Relaxed surfaces of Sc2SnS5 (C2/m)

Miller indices refer to the conventional cell with roughly a = 12.2 Å, b = 3.7 Å, c = 9.0 Å, beta = 119.9°. A slab's termination, or an adsorbate's site, needn't be the most stable one. Unless it was free, the lattice is the bulk crystal's, which may come from another functional.

A (100) slab (15 S, 6 Sc and 3 Sn atoms), relaxed in r2SCAN:
24
Lattice="3.6563 0 0 0 9.2567 0 0 0 29.8748" pbc="T T F"
S 0 0.832 7.567
S 1.828 4.013 8.553
Sc 1.828 8.879 8.793
S 0 7.163 9.447
Sn 0 2.522 9.471
Sc 1.828 5.691 10.571
S 1.828 1.197 10.703
S 0 4.249 11.577
S 1.828 6.893 12.866
Sc 0 5.409 13.876
S 0 0.763 13.975
S 1.828 3.919 14.937
Sn 1.828 8.548 14.937
S 0 7.075 15.9
Sc 0 2.43 15.999
S 1.828 0.945 17.008
S 0 3.59 18.298
S 1.828 6.641 19.171
Sc 1.828 2.147 19.304
S 0 0.676 20.427
Sn 0 5.316 20.404
Sc 1.828 8.216 21.082
S 1.828 3.825 21.322
S 0 7.007 22.308
